Relaxed structures from a DFT study of MoOCl3 adsorbed on Mo(110) precovered with 5.3 Cl per nm²

They can include metastable forms and reference structures, such as a clean host or a free molecule. Learned potentials proposed many of the starting structures, and made any amorphous part.

A slab (Cl9Mo65O), relaxed in rev-vdW-DF2 with the first 32 atoms held:
75
Lattice="10.9074 0 0 -3.6358 10.2836 0 0 0 22.5" pbc="T T F"
Mo 0 0 6
Mo 2.727 0 6
Mo 5.454 0 6
Mo 8.181 0 6
Mo -0.909 2.571 6
Mo 1.818 2.571 6
Mo 4.545 2.571 6
Mo 7.272 2.571 6
Mo -1.818 5.142 6
Mo 0.909 5.142 6
Mo 3.636 5.142 6
Mo 6.363 5.142 6
Mo -2.727 7.713 6
Mo 0 7.713 6
Mo 2.727 7.713 6
Mo 5.454 7.713 6
Mo 0.909 1.285 8.226
Mo 3.636 1.285 8.226
Mo 6.363 1.285 8.226
Mo 9.089 1.285 8.226
Mo 0 3.856 8.226
Mo 2.727 3.856 8.226
Mo 5.454 3.856 8.226
Mo 8.181 3.856 8.226
Mo -0.909 6.427 8.226
Mo 1.818 6.427 8.226
Mo 4.545 6.427 8.226
Mo 7.272 6.427 8.226
Mo -1.818 8.998 8.226
Mo 0.909 8.998 8.226
Mo 3.636 8.998 8.226
Mo 6.363 8.998 8.226
Mo 7.236 2.532 10.366
Mo 9.999 2.559 10.441
Mo -1.793 5.162 10.419
Mo 6.346 5.153 10.438
Mo -0.009 7.726 10.437
Mo 1.821 10.277 10.445
Mo 1.816 2.571 10.452
Mo 4.519 2.589 10.462
Mo 0.916 5.132 10.495
Mo 3.649 5.143 10.455
Mo -2.716 7.709 10.52
Mo 2.742 7.718 10.505
Mo 5.454 7.713 10.474
Mo -3.634 10.281 10.47
Mo -0.92 10.274 10.512
Mo 4.559 10.265 10.483
Mo 8.108 3.823 12.442
Mo 6.334 1.297 12.544
Mo 3.665 1.298 12.574
Mo 1.802 6.451 12.556
Mo 0.86 1.372 12.668
Mo 9.107 1.368 12.67
Mo 0.014 3.857 12.677
Mo 2.785 3.864 12.695
Mo 5.468 3.857 12.713
Mo 4.641 6.363 12.685
Mo 7.282 6.425 12.67
Mo -1.804 8.97 12.671
Mo 0.9 8.956 12.699
Mo 3.62 9.049 12.674
Mo 6.351 9.031 12.67
Mo -0.865 6.385 12.772
O -0.398 4.919 14.348
Cl 2.541 2.152 14.59
Mo 8.625 4.394 14.621
Cl 2.888 5.572 14.573
Cl -0.477 8.091 14.623
Cl 4.893 8.133 14.569
Cl -3.137 9.905 14.557
Cl 2.286 10.108 14.554
Cl 6.144 3.515 15.061
Cl 9.119 2.025 15.154
Cl 7.572 6.449 15.206

A slab (Cl9Mo65O), relaxed in rev-vdW-DF2 with the first 32 atoms held:
75
Lattice="10.9074 0 0 -3.6358 10.2836 0 0 0 22.5" pbc="T T F"
Mo 0 0 6
Mo 2.727 0 6
Mo 5.454 0 6
Mo 8.181 0 6
Mo -0.909 2.571 6
Mo 1.818 2.571 6
Mo 4.545 2.571 6
Mo 7.272 2.571 6
Mo -1.818 5.142 6
Mo 0.909 5.142 6
Mo 3.636 5.142 6
Mo 6.363 5.142 6
Mo -2.727 7.713 6
Mo 0 7.713 6
Mo 2.727 7.713 6
Mo 5.454 7.713 6
Mo 0.909 1.285 8.226
Mo 3.636 1.285 8.226
Mo 6.363 1.285 8.226
Mo 9.089 1.285 8.226
Mo 0 3.856 8.226
Mo 2.727 3.856 8.226
Mo 5.454 3.856 8.226
Mo 8.181 3.856 8.226
Mo -0.909 6.427 8.226
Mo 1.818 6.427 8.226
Mo 4.545 6.427 8.226
Mo 7.272 6.427 8.226
Mo -1.818 8.998 8.226
Mo 0.909 8.998 8.226
Mo 3.636 8.998 8.226
Mo 6.363 8.998 8.226
Mo 0.03 0.039 10.38
Mo 8.175 0.001 10.441
Mo 1.815 2.582 10.438
Mo 3.642 5.134 10.431
Mo -2.725 7.716 10.446
Mo 5.448 7.678 10.42
Mo 4.554 2.575 10.518
Mo 7.273 2.562 10.475
Mo 9.979 2.588 10.489
Mo 0.897 5.137 10.511
Mo 6.381 5.124 10.499
Mo 9.081 5.149 10.475
Mo -0.013 7.718 10.462
Mo 2.703 7.735 10.464
Mo -0.879 10.266 10.467
Mo 1.827 10.28 10.458
Mo 0.952 1.302 12.531
Mo 4.464 6.39 12.539
Mo 6.373 9.042 12.476
Mo 3.602 1.274 12.576
Mo 1.849 6.429 12.571
Mo 6.454 1.185 12.671
Mo 9.103 1.237 12.712
Mo 0.012 3.836 12.683
Mo 8.18 3.845 12.674
Mo 2.735 3.869 12.716
Mo 5.455 3.873 12.685
Mo -1.01 6.496 12.665
Mo -1.842 9.015 12.691
Mo 0.904 8.986 12.691
Mo 3.63 8.983 12.681
Mo 7.271 6.457 12.793
Cl 4.707 0.416 14.593
Cl 1.372 2.795 14.558
Cl 6.771 2.921 14.565
Cl -1.32 4.766 14.572
Cl 4.132 4.884 14.588
Cl 0.728 7.279 14.577
O 6.859 6.78 14.693
Mo 6.327 8.57 14.748
Cl 9.545 0.822 15.144
Cl 3.955 8.459 15.157
Cl -2.245 9.228 15.165

A slab (Cl9Mo65O), relaxed in rev-vdW-DF2 with the first 32 atoms held:
75
Lattice="10.9074 0 0 -3.6358 10.2836 0 0 0 22.5" pbc="T T F"
Mo 0 0 6
Mo 2.727 0 6
Mo 5.454 0 6
Mo 8.181 0 6
Mo -0.909 2.571 6
Mo 1.818 2.571 6
Mo 4.545 2.571 6
Mo 7.272 2.571 6
Mo -1.818 5.142 6
Mo 0.909 5.142 6
Mo 3.636 5.142 6
Mo 6.363 5.142 6
Mo -2.727 7.713 6
Mo 0 7.713 6
Mo 2.727 7.713 6
Mo 5.454 7.713 6
Mo 0.909 1.285 8.226
Mo 3.636 1.285 8.226
Mo 6.363 1.285 8.226
Mo 9.089 1.285 8.226
Mo 0 3.856 8.226
Mo 2.727 3.856 8.226
Mo 5.454 3.856 8.226
Mo 8.181 3.856 8.226
Mo -0.909 6.427 8.226
Mo 1.818 6.427 8.226
Mo 4.545 6.427 8.226
Mo 7.272 6.427 8.226
Mo -1.818 8.998 8.226
Mo 0.909 8.998 8.226
Mo 3.636 8.998 8.226
Mo 6.363 8.998 8.226
Mo 0.016 0.009 10.444
Mo -0.874 2.615 10.372
Mo 4.542 2.567 10.443
Mo 7.26 2.587 10.429
Mo 0.905 5.158 10.445
Mo 4.519 10.231 10.417
Mo 2.723 0.002 10.454
Mo 1.843 2.555 10.46
Mo 3.652 5.145 10.514
Mo 6.362 5.134 10.461
Mo 9.074 5.16 10.48
Mo -2.724 7.713 10.455
Mo -0.015 7.71 10.496
Mo 2.744 7.702 10.47
Mo 5.437 7.721 10.546
Mo 1.821 10.274 10.487
Mo 9.09 1.352 12.428
Mo 0.047 3.855 12.528
Mo 0.968 8.966 12.546
Mo 6.325 1.293 12.59
Mo 2.689 3.83 12.57
Mo 0.865 1.276 12.701
Mo 3.593 1.282 12.68
Mo 5.507 3.766 12.688
Mo 8.168 3.802 12.713
Mo -0.913 6.408 12.691
Mo 4.52 6.405 12.651
Mo 7.311 6.368 12.651
Mo 1.802 6.473 12.683
Mo -1.879 9.046 12.666
Mo 6.408 8.997 12.689
Mo 3.745 9.118 13.014
O 5.387 9.084 14.413
Cl 5.891 5.501 14.546
Cl -0.167 9.839 14.546
Mo 9.007 0.784 14.633
Cl 3.817 2.989 14.59
Cl 0.375 5.32 14.569
Cl 3.166 7.197 14.629
Cl -2.252 7.369 14.583
Cl 6.608 0.392 14.972
Cl 0.437 1.236 15.194
Cl 8.538 3.23 15.16

A slab (Cl9Mo65O), relaxed in rev-vdW-DF2 with the first 32 atoms held:
75
Lattice="10.9074 0 0 -3.6358 10.2836 0 0 0 22.5" pbc="T T F"
Mo 0 0 6
Mo 2.727 0 6
Mo 5.454 0 6
Mo 8.181 0 6
Mo -0.909 2.571 6
Mo 1.818 2.571 6
Mo 4.545 2.571 6
Mo 7.272 2.571 6
Mo -1.818 5.142 6
Mo 0.909 5.142 6
Mo 3.636 5.142 6
Mo 6.363 5.142 6
Mo -2.727 7.713 6
Mo 0 7.713 6
Mo 2.727 7.713 6
Mo 5.454 7.713 6
Mo 0.909 1.285 8.226
Mo 3.636 1.285 8.226
Mo 6.363 1.285 8.226
Mo 9.089 1.285 8.226
Mo 0 3.856 8.226
Mo 2.727 3.856 8.226
Mo 5.454 3.856 8.226
Mo 8.181 3.856 8.226
Mo -0.909 6.427 8.226
Mo 1.818 6.427 8.226
Mo 4.545 6.427 8.226
Mo 7.272 6.427 8.226
Mo -1.818 8.998 8.226
Mo 0.909 8.998 8.226
Mo 3.636 8.998 8.226
Mo 6.363 8.998 8.226
Mo 2.719 0.009 10.43
Mo 5.443 0.008 10.436
Mo -0.892 2.57 10.443
Mo 4.542 2.569 10.443
Mo 7.291 2.586 10.441
Mo 0.913 5.169 10.426
Mo -0.01 7.717 10.435
Mo 8.172 7.711 10.447
Mo 4.523 10.25 10.418
Mo 1.815 2.593 10.473
Mo 6.387 5.122 10.491
Mo 9.089 5.111 10.463
Mo 3.649 5.153 10.501
Mo 2.709 7.721 10.533
Mo 5.456 7.704 10.519
Mo 7.255 10.272 10.475
Mo 6.339 1.293 12.536
Mo -0.9 6.436 12.544
Mo 3.617 1.306 12.62
Mo 9.049 1.255 12.572
Mo 2.674 3.917 12.599
Mo 4.568 6.417 12.625
Mo -1.866 9.016 12.584
Mo 0.964 1.267 12.73
Mo 5.509 3.732 12.676
Mo 0.03 3.915 12.704
Mo 1.858 6.412 12.709
Mo 7.415 6.404 12.683
Mo 3.62 8.966 12.688
Mo 6.334 9.039 12.702
Mo 0.748 9.087 12.672
Mo 8.247 3.772 12.752
Cl 5.915 5.452 14.484
Cl 0.261 7.375 14.525
Cl 2.144 10.217 14.528
Cl 3.801 2.911 14.58
Cl 3.383 7.263 14.615
Cl 7.775 8.152 14.587
O 0.844 1.253 14.712
Mo -0.725 2.255 14.708
Cl 9.018 0.06 14.84
Cl 0.487 4.253 15.138
Cl 8.153 3.453 15.35

A slab (Cl9Mo65O), relaxed in rev-vdW-DF2 with the first 32 atoms held:
75
Lattice="10.9074 0 0 -3.6358 10.2836 0 0 0 22.5" pbc="T T F"
Mo 0 0 6
Mo 2.727 0 6
Mo 5.454 0 6
Mo 8.181 0 6
Mo -0.909 2.571 6
Mo 1.818 2.571 6
Mo 4.545 2.571 6
Mo 7.272 2.571 6
Mo -1.818 5.142 6
Mo 0.909 5.142 6
Mo 3.636 5.142 6
Mo 6.363 5.142 6
Mo -2.727 7.713 6
Mo 0 7.713 6
Mo 2.727 7.713 6
Mo 5.454 7.713 6
Mo 0.909 1.285 8.226
Mo 3.636 1.285 8.226
Mo 6.363 1.285 8.226
Mo 9.089 1.285 8.226
Mo 0 3.856 8.226
Mo 2.727 3.856 8.226
Mo 5.454 3.856 8.226
Mo 8.181 3.856 8.226
Mo -0.909 6.427 8.226
Mo 1.818 6.427 8.226
Mo 4.545 6.427 8.226
Mo 7.272 6.427 8.226
Mo -1.818 8.998 8.226
Mo 0.909 8.998 8.226
Mo 3.636 8.998 8.226
Mo 6.363 8.998 8.226
Mo 2.765 0.033 10.418
Mo -0.904 2.572 10.433
Mo 1.816 2.58 10.447
Mo 0.911 5.143 10.423
Mo 6.338 5.135 10.444
Mo 2.724 7.719 10.448
Mo 8.169 7.703 10.419
Mo 7.259 10.266 10.431
Mo 5.467 0.001 10.507
Mo 4.533 2.589 10.544
Mo 7.267 2.559 10.508
Mo 3.633 5.144 10.459
Mo 9.057 5.143 10.477
Mo -0.008 7.741 10.483
Mo 5.479 7.716 10.468
Mo 4.569 10.266 10.471
Mo 6.378 1.235 12.613
Mo 0.904 1.31 12.551
Mo -0.03 3.861 12.587
Mo 8.083 3.89 12.605
Mo -0.914 6.37 12.621
Mo 4.542 6.412 12.567
Mo 1.777 6.479 12.569
Mo -1.815 9.08 12.56
Mo 3.69 1.302 12.699
Mo 9.237 1.283 12.664
Mo 5.496 3.842 12.729
Mo 2.57 3.964 12.709
Mo 3.677 8.862 12.674
Mo 6.45 8.973 12.717
Mo 7.269 6.418 12.774
Mo 0.813 8.996 12.791
O -0.717 9.086 14.277
Cl 7.757 0.308 14.469
Cl 9.43 3.093 14.549
Cl 4.064 4.991 14.544
Cl 2.084 2.117 14.557
Cl 5.23 2.101 14.608
Cl 2.204 7.998 14.607
Mo -2.257 7.851 14.693
Cl -0.527 6.231 15.098
Cl 7.138 5.997 15.22
Cl 6.806 9.248 15.257

A slab (Cl6Mo64), relaxed in rev-vdW-DF2 with the first 32 atoms held:
70
Lattice="10.9074 0 0 -3.6358 10.2836 0 0 0 22.5" pbc="T T F"
Mo 0 0 6
Mo 2.727 0 6
Mo 5.454 0 6
Mo 8.181 0 6
Mo -0.909 2.571 6
Mo 1.818 2.571 6
Mo 4.545 2.571 6
Mo 7.272 2.571 6
Mo -1.818 5.142 6
Mo 0.909 5.142 6
Mo 3.636 5.142 6
Mo 6.363 5.142 6
Mo -2.727 7.713 6
Mo 0 7.713 6
Mo 2.727 7.713 6
Mo 5.454 7.713 6
Mo 0.909 1.285 8.226
Mo 3.636 1.285 8.226
Mo 6.363 1.285 8.226
Mo 9.089 1.285 8.226
Mo 0 3.856 8.226
Mo 2.727 3.856 8.226
Mo 5.454 3.856 8.226
Mo 8.181 3.856 8.226
Mo -0.909 6.427 8.226
Mo 1.818 6.427 8.226
Mo 4.545 6.427 8.226
Mo 7.272 6.427 8.226
Mo -1.818 8.998 8.226
Mo 0.909 8.998 8.226
Mo 3.636 8.998 8.226
Mo 6.363 8.998 8.226
Mo 7.273 2.585 10.424
Mo 9.087 5.127 10.425
Mo -0.017 7.714 10.439
Mo 1.834 10.282 10.439
Mo -0.9 2.565 10.465
Mo 1.822 2.563 10.452
Mo 4.539 2.579 10.467
Mo 0.913 5.133 10.466
Mo 3.632 5.149 10.451
Mo 6.353 5.148 10.465
Mo -2.727 7.72 10.49
Mo 2.737 7.719 10.512
Mo 5.438 7.717 10.459
Mo -3.621 10.28 10.457
Mo -0.92 10.277 10.512
Mo 4.544 10.277 10.489
Mo 3.688 1.296 12.569
Mo 6.332 1.316 12.633
Mo 9.063 1.367 12.558
Mo 5.516 3.824 12.586
Mo -0.066 3.888 12.587
Mo 8.18 3.855 12.624
Mo 7.297 6.344 12.558
Mo -0.879 6.397 12.633
Mo 1.765 6.416 12.569
Mo 6.362 9 12.641
Mo 0.848 1.362 12.689
Mo 2.727 3.857 12.665
Mo 4.602 6.346 12.689
Mo -1.823 8.977 12.674
Mo 0.909 8.997 12.693
Mo 3.639 9.019 12.673
Cl 2.546 2.152 14.567
Cl 2.904 5.56 14.57
Cl -0.51 7.947 14.58
Cl 4.978 8.062 14.566
Cl -3.161 9.934 14.57
Cl 2.326 10.051 14.58
